Relaxed surfaces of Y2Si2O7 (C2/m)

Miller indices refer to the conventional cell with roughly a = 6.9 Å, b = 8.9 Å, c = 4.7 Å, beta = 101.7°. A slab's termination, or an adsorbate's site, needn't be the most stable one. Unless it was free, the lattice is the bulk crystal's, which may come from another functional.

A (110) slab (14 O, 4 Si and 4 Y atoms), relaxed in r2SCAN+rVV10:
22
Lattice="4.7182 0 0 0.6971 5.6033 0 0 0 24.8392" pbc="T T F"
O 2.229 1.891 7.622
O 4.359 5.149 7.898
Y 0.682 3.282 8.189
Si 3.046 0.872 8.574
O 4.221 1.819 9.266
O 2.097 0.395 9.856
O 1.459 3.662 10.167
Si 2.341 4.823 10.91
Y 4.837 2.159 11.391
O 3.603 4.113 11.637
O 0.733 0.059 11.973
O 3.288 1.497 12.866
O 1.115 3.046 13.202
Y 4.599 5.001 13.448
Si 2.377 2.337 13.929
O 3.259 3.497 14.673
O 1.924 1.161 14.983
O 5.216 5.341 15.573
Si 0.975 0.684 16.266
Y 4.036 3.877 16.651
O 0.36 2.011 16.942
O 2.489 5.268 17.218

A (021) slab (28 O, 8 Si and 8 Y atoms), relaxed in r2SCAN+rVV10:
44
Lattice="6.8775 0 0 2.4823 6.4347 0 0 0 28.649" pbc="T T F"
O 4.414 6.001 8.401
O 7.549 4.004 9.072
O 4.393 3.158 9.183
Si 4.24 4.79 9.452
O 5.377 0.289 9.551
Y 3.191 0.939 9.6
Y 6.383 2.428 9.857
Si 8.128 5.165 10.023
O 2.848 4.935 10.301
O 5.408 5.239 10.513
O 1.413 1.666 10.786
O 7.678 4.888 11.597
O 3.875 1.124 11.836
O 6.313 1.919 12.276
Si 1.054 1.471 12.362
Y 5.82 5.475 12.622
O 4.461 3.651 12.691
Si 4.733 2.065 12.827
O 3.692 6.383 12.87
Y 2.415 4.558 13.035
O 1.822 2.434 13.403
O 7.295 5.075 14.295
O 4.547 1.56 14.354
O 3.143 4.201 15.246
Y 2.55 2.077 15.614
O 1.272 0.252 15.779
Si 7.109 4.57 15.822
Y 6.022 1.16 16.027
O 7.382 2.984 15.958
Si 3.91 5.164 16.287
O 5.529 4.716 16.373
O 7.967 5.511 16.813
O 4.164 1.747 17.052
O 3.551 4.969 17.863
O 6.434 1.396 18.136
O 2.116 1.7 18.348
Si 3.714 1.47 18.626
Y 5.459 4.207 18.792
Y 8.651 5.696 19.049
O 6.465 6.346 19.098
Si 0.724 1.845 19.197
O 7.449 3.477 19.466
O 4.293 2.631 19.577
O 0.55 0.634 20.248

A (021) slab (42 O, 12 Si and 12 Y atoms), relaxed in r2SCAN+rVV10:
66
Lattice="6.8775 0 0 2.4823 6.4347 0 0 0 35.0806" pbc="T T F"
O 4.325 5.966 8.483
O 7.519 4.009 8.995
O 4.245 3.11 9.25
Si 4.115 4.744 9.502
O 5.25 0.263 9.706
Y 3.11 0.904 9.677
Si 8.034 5.131 10.028
Y 6.302 2.708 10.113
O 2.75 4.94 10.403
O 5.326 5.081 10.556
O 1.309 1.618 10.867
O 7.514 4.545 11.518
O 3.798 0.952 12.003
Si 0.996 1.355 12.441
O 6.25 1.738 12.48
O 4.412 3.488 12.673
Y 5.754 5.318 12.698
Y 2.368 4.469 12.914
O 3.693 6.267 12.927
Si 4.666 1.918 12.959
O 1.767 2.36 13.444
O 7.428 5.051 14.137
O 4.441 1.572 14.536
O 3.004 4.248 15.215
Y 2.414 2.135 15.58
Si 7.02 4.715 15.666
O 5.413 5.085 15.71
O 0.996 0.409 15.859
O 7.237 3.141 16.019
Si 3.831 5.277 16.148
Y 5.855 1.392 16.277
O 7.801 5.681 16.695
O 3.815 1.87 17.335
O 3.632 4.966 17.745
O 6.523 1.154 18.385
Y 8.469 5.443 18.804
Si 3.616 1.558 18.932
O 7.087 3.694 19.061
O 6.451 6.426 19.221
O 2.034 1.75 19.371
Si 7.305 2.12 19.415
Y 5.033 4.7 19.501
O 4.443 2.588 19.865
O 3.006 5.263 20.545
O 6.896 1.785 20.943
O 5.68 4.475 21.636
Si 2.781 4.918 22.122
O 3.754 0.568 22.153
Y 5.079 2.366 22.167
Y 1.693 1.518 22.382
O 3.035 3.347 22.407
O 8.075 5.097 22.6
Si 6.451 5.481 22.64
O 3.649 5.884 23.078
O 6.81 2.29 23.563
O 6.138 5.217 24.214
O 2.121 1.755 24.525
O 4.697 1.895 24.677
Y 8.023 4.127 24.968
Si 6.29 1.704 25.053
O 6.592 0.137 25.375
Y 4.337 5.932 25.403
Si 3.331 2.091 25.579
O 3.202 3.726 25.831
O 6.805 2.826 26.085
O 3.122 0.869 26.597

A (111) slab (28 O, 8 Si and 8 Y atoms), relaxed in r2SCAN+rVV10:
44
Lattice="5.6465 0 0 0.8755 7.7432 0 0 0 27.6964" pbc="T T F"
O 4.17 1.133 7.932
O 3.09 4.753 8.184
Y 4.733 3.437 8.533
O 1.787 7.09 8.688
Si 5.288 0.425 8.908
O 0.55 4.802 9.044
O 0.528 1.763 9.249
Si 2.013 5.438 9.157
Y 2.507 1.018 9.57
O 5.201 7.492 10.023
O 3.717 2.695 10.363
O 2.583 5.416 10.703
O 2.004 0.346 11.623
Y 4.438 6.342 11.704
Si 4.379 2.851 11.852
O 5.266 4.218 11.903
O 5.324 1.576 12.167
Si 0.722 0.407 12.633
Y 1.656 4.654 12.717
O 6.409 6.745 12.672
O 3.173 2.957 12.931
O 3.302 5.919 13.562
O 1.179 0.813 14.134
O 1.308 3.774 14.766
Y 2.825 2.077 14.979
O 4.595 7.729 15.025
Si 3.76 6.325 15.063
O 4.804 5.155 15.53
O 4.862 2.513 15.793
Si 5.749 3.881 15.845
Y 0.044 0.389 15.992
O 2.478 6.385 16.074
O 1.898 1.316 16.993
O 0.764 4.037 17.333
O 5.803 6.983 17.674
Y 1.974 5.714 18.126
O 3.953 4.968 18.447
Si 2.469 1.294 18.539
O 3.931 1.93 18.652
Si 4.84 6.306 18.788
O 3.57 7.385 19.008
Y 5.395 3.295 19.164
O 1.392 1.978 19.512
O 5.958 5.599 19.764

A (31-2) slab (42 O, 12 Si and 12 Y atoms), relaxed in r2SCAN+rVV10 with the first 24 atoms held:
66
Lattice="6.8968 0 0 0.5904 11.6743 0 0 0 25.596" pbc="T T F"
O 1.272 10.395 10.876
O 6.491 3.41 11.185
Y 6.2 5.625 11.374
O 1.512 6.048 11.4
Si 2.742 5.016 11.61
O 4.752 1.444 11.713
O 4.717 9.451 11.914
O 4.091 5.783 12.115
Si 6.101 2.21 12.218
O 0.434 1.179 12.428
Y 2.643 1.602 12.455
O 2.352 3.816 12.643
O 1.265 8.506 12.953
Y 0.974 10.721 13.141
O 3.183 11.144 13.168
Si 4.413 10.112 13.378
O 6.423 6.54 13.481
O 5.797 2.872 13.682
O 5.761 10.878 13.883
Si 0.874 7.306 13.986
O 2.105 6.275 14.196
Y 4.314 6.698 14.222
O 4.023 8.912 14.411
O 2.345 1.928 14.72
O 5.569 7.476 7.679
O 3.538 5.122 7.797
Y 3.456 7.154 7.896
O 1.786 3.167 8.27
O 4.449 2.667 8.588
O 1.3 7.444 8.589
Si 3.219 3.778 8.655
Si 6.65 6.97 8.716
O 2.761 10.99 8.685
Y 6.71 3.002 8.996
O 6.473 5.42 9.172
O 6.704 0.81 9.318
Y 4.116 0.495 9.424
O 5.448 10.158 9.489
Si 1.725 11.597 9.762
O 3.739 8.043 9.916
O 3.194 4.282 10.235
O 6.277 7.761 10.303
Si 5.028 8.947 10.384
O 2.219 0.993 10.457
Y 1.702 8.294 10.741
Y 1.914 4.028 14.855
O 1.398 11.33 15.139
Si 5.485 3.376 15.212
O 4.236 4.561 15.293
O 0.423 8.041 15.361
O 6.775 4.28 15.68
Si 1.891 0.726 15.834
O 5.066 2.164 16.107
Y 5.808 0.154 16.172
O 3.81 11.512 16.279
O 4.041 6.903 16.424
Y 3.804 9.321 16.6
O 0.856 1.333 16.912
Si 3.863 5.352 16.88
Si 7.295 8.545 16.941
O 2.317 4.879 17.007
O 6.065 9.656 17.008
O 1.831 9.156 17.326
Y 7.058 5.169 17.7
O 6.976 7.201 17.799
O 4.944 4.846 17.917

A (20-1) slab (56 O, 16 Si and 16 Y atoms), relaxed in r2SCAN+rVV10 with the first 34 atoms held:
88
Lattice="6.8968 0 0 -2.1605 13.6234 0 0 0 27.4171" pbc="T T F"
O 4.58 1.978 12.059
Si 3.35 3.029 12.123
O 3.5 8.79 12.059
Si 2.269 9.841 12.123
Y -0.108 2.38 12.194
Y 3.449 6.546 12.194
Y -1.188 9.191 12.194
Y 2.369 13.357 12.194
O 6.738 0.135 12.329
Si -0.008 5.897 12.264
O 5.658 6.947 12.329
Si -1.089 12.708 12.264
O -0.399 4.469 12.951
O 1.34 6.505 12.951
O -1.479 11.281 12.951
O 0.26 13.317 12.951
O 3.046 3.288 13.709
O 1.966 10.1 13.709
O 4.752 0.071 14.466
O 6.491 2.107 14.466
O 3.672 6.883 14.466
O 5.411 8.919 14.466
O -0.646 6.441 15.088
O -1.726 13.253 15.088
Y 2.643 0.031 15.223
Si 6.101 0.68 15.153
Y 6.2 4.197 15.223
Y 1.563 6.842 15.223
Si 5.02 7.492 15.153
Y 5.12 11.008 15.223
Si 2.742 3.547 15.294
Si 1.662 10.359 15.294
O 1.512 4.598 15.358
O 0.432 11.41 15.358
O 5.438 0.463 7.878
O 1.833 0.137 8.579
O 5.948 5.048 8.552
O 0.806 7.064 8.605
O 4.912 11.584 8.615
O 1.729 4.479 8.744
O 0.678 11.27 8.698
Y 2.864 12.093 8.822
O 3.928 2.53 8.998
Y 1.649 2.129 9.149
Si 0.495 5.547 9.072
O 2.842 9.419 9.09
Si -0.609 12.261 9.086
Si 5.11 1.371 9.154
Y 3.977 4.719 9.189
Y 0.63 9.086 9.185
Si 3.884 8.492 9.8
O 6.431 2.087 9.878
O 3.616 6.933 9.962
O 5.393 8.939 9.977
O 4.525 0.162 10.122
O 0.425 5.55 10.739
O -0.65 12.291 10.748
O 1.997 2.481 11.385
O 3.742 4.469 11.422
O 0.941 9.168 11.425
O 2.642 11.231 11.398
O 2.37 2.158 16.019
O 4.071 4.22 15.992
O 1.27 8.919 15.995
O 3.015 10.907 16.032
O 5.662 1.097 16.669
O 4.587 7.839 16.678
O 0.487 13.226 17.295
O -0.381 4.449 17.44
O 1.396 6.456 17.455
O -1.419 11.301 17.539
Si 1.128 4.896 17.617
Y 4.382 4.303 18.232
Y 1.035 8.669 18.228
Si 5.621 1.127 18.331
O 2.17 3.969 18.327
Si 4.517 7.841 18.345
Y 3.363 11.259 18.268
Si -0.098 12.017 18.263
O 1.084 10.858 18.419
Y 2.148 1.295 18.595
O 4.334 2.118 18.719
O 3.283 8.909 18.673
O 0.1 1.805 18.802
O 4.206 6.324 18.812
O 3.179 13.251 18.838
O -0.936 8.34 18.865
O -0.426 12.925 19.539

A (11-1) slab (42 O, 12 Si and 12 Y atoms), relaxed in r2SCAN+rVV10 with the first 24 atoms held:
66
Lattice="6.8968 0 0 3.3413 10.7874 0 0 0 26.777" pbc="T T F"
O 3.046 5.273 11.476
O 4.717 10.666 11.476
O 6.738 1.889 12.105
O 8.409 7.283 12.105
Y 4.53 1.481 12.219
Y 6.2 6.875 12.219
Si 1.072 0.984 12.642
Si 2.742 6.377 12.642
O 6.491 4.721 12.766
O 8.162 10.115 12.766
O 2.42 1.873 12.867
O 4.091 7.267 12.867
O 4.752 3.036 13.91
O 6.423 8.43 13.91
O 0.682 0.188 14.011
O 2.352 5.582 14.011
Si 6.101 3.926 14.135
Si 7.771 9.319 14.135
Y 2.643 3.428 14.558
Y 4.314 8.822 14.558
O 7.331 3.02 14.672
O 9.002 8.414 14.672
O 5.797 5.03 15.301
O 7.468 10.424 15.301
O 4.281 1.493 7.85
O 5.518 7.383 8.124
Y 3.396 7.298 8.448
O 9.227 10.126 8.701
Si 5.412 0.88 8.841
Y 2.411 1.477 8.831
O 3.534 5.269 8.924
O 5.241 10.251 8.922
O 8.143 7.547 8.994
O 6.695 1.884 9.108
Si 6.6 7.198 9.253
O 2.04 3.346 9.981
O 4.396 0.622 10.232
Si 3.347 4.32 10.209
O 6.433 5.88 10.186
O 3.719 8.451 10.311
Si 4.928 9.532 10.285
O 6.262 8.478 10.522
Y 6.763 3.618 10.593
Y 8.513 9.222 10.615
O 4.575 3.348 10.658
O 2.598 1.561 16.119
Y 0.409 1.292 16.184
Y 8.897 6.474 16.162
O 4.252 7.219 16.255
O 2.777 4.288 16.545
Si 5.586 6.165 16.492
O 6.795 7.245 16.466
Si 3.825 0.59 16.568
O 4.081 9.817 16.591
O 5.133 1.563 16.796
Si 3.914 8.499 17.524
O 7.375 3.025 17.669
O 9.268 8.15 17.783
Y 4.762 3.432 17.946
Si 1.761 4.03 17.936
O 5.273 5.445 17.855
O 6.98 10.427 17.853
O 8.184 5.57 18.076
Y 7.118 8.399 18.329
O 4.995 8.314 18.653
O 2.891 3.416 18.927

A (010) slab (21 O, 6 Si and 6 Y atoms), relaxed in r2SCAN+rVV10:
33
Lattice="4.7182 0 0 1.3943 6.7347 0 0 0 27.7364" pbc="T T F"
Y 0 0 7.889
O 1.559 1.541 7.955
O 4.553 5.193 7.955
Si 2.342 1.903 9.32
O 3.056 3.367 9.319
Si 3.771 4.832 9.32
O 3.61 0.866 9.471
O 2.503 5.869 9.471
O 1.412 1.784 10.671
O 4.701 4.95 10.671
Y 0 0 11.204
Y 0.697 3.367 12.092
O 3.981 1.616 12.536
O 2.132 5.119 12.536
O 2.359 0 13.868
Si 3.054 1.488 13.868
O 1.846 2.557 13.868
O 4.267 4.178 13.868
Si 3.059 5.246 13.868
O 3.981 1.616 15.201
O 2.132 5.119 15.201
Y 0.697 3.367 15.644
Y 0 0 16.533
O 1.412 1.784 17.065
O 4.701 4.95 17.065
O 3.61 0.866 18.265
O 2.503 5.869 18.265
Si 2.342 1.903 18.416
O 3.056 3.367 18.418
Si 3.771 4.832 18.416
Y 0 0 19.847
O 1.559 1.541 19.781
O 4.553 5.193 19.781

A (150) slab (42 O, 12 Si and 12 Y atoms), relaxed in r2SCAN+rVV10:
66
Lattice="4.7182 0 0 -1.2326 17.4223 0 0 0 25.7243" pbc="T T F"
O 2.233 4.738 7.892
O 2.477 12.402 7.897
Y 0.68 3.163 8.11
O 3.29 9.627 8.37
O 3.75 1.778 8.501
Y 1.432 10.775 8.502
Si 2.969 5.309 9.194
O 3.18 6.992 9.228
O -0.374 15.358 9.259
O -0.311 4.575 9.385
Si 3.76 8.528 9.417
Y 2.764 13.856 9.402
O 0.637 8.568 9.57
Si 2.972 1.518 9.899
O 1.654 2.511 9.854
O 2.368 0.024 10.121
O 1.197 12.019 10.238
Si 0.402 16.023 10.502
O 2.139 5.155 10.59
O 3.101 8.909 10.938
O 1.622 15.02 10.929
O 3.89 1.917 11.203
Y 1.445 7.182 11.16
O -0.852 13.348 11.288
Y 0.537 3.739 11.386
Si 0.375 12.347 11.587
O -0.542 16.271 11.836
O 0.027 5.752 12.198
O -0.341 10.977 12.159
Si 3.833 9.467 12.333
O 0.301 8.44 12.631
O 1.366 12.851 12.774
Y 2.798 14.669 12.783
Y -0.009 0.651 12.942
O 1.422 2.469 12.95
O 2.487 6.879 13.093
Si 3.674 5.852 13.391
O 2.762 9.567 13.526
O 3.129 4.343 13.566
O 2.098 16.471 13.888
Si 2.414 2.972 14.137
Y 2.252 11.58 14.338
O 3.64 1.972 14.436
O 3.617 13.403 14.521
Y 1.343 8.137 14.564
O 1.167 0.299 14.795
O -0.312 6.41 14.786
O 0.65 10.165 15.135
Si 1.154 16.719 15.223
O 1.592 3.3 15.486
O 0.42 15.295 15.604
Si -0.184 13.802 15.825
O 1.135 12.808 15.87
O 2.152 6.751 16.155
Y 0.024 1.463 16.322
Si 3.747 6.792 16.308
O 3.1 10.745 16.34
O -0.391 8.328 16.496
Si -0.181 10.01 16.53
O 1.93 17.384 16.465
Y 1.357 4.545 17.223
O 3.757 13.542 17.224
O 4.217 5.692 17.354
Y 2.109 12.156 17.615
O 0.311 2.917 17.827
O 0.556 10.581 17.832
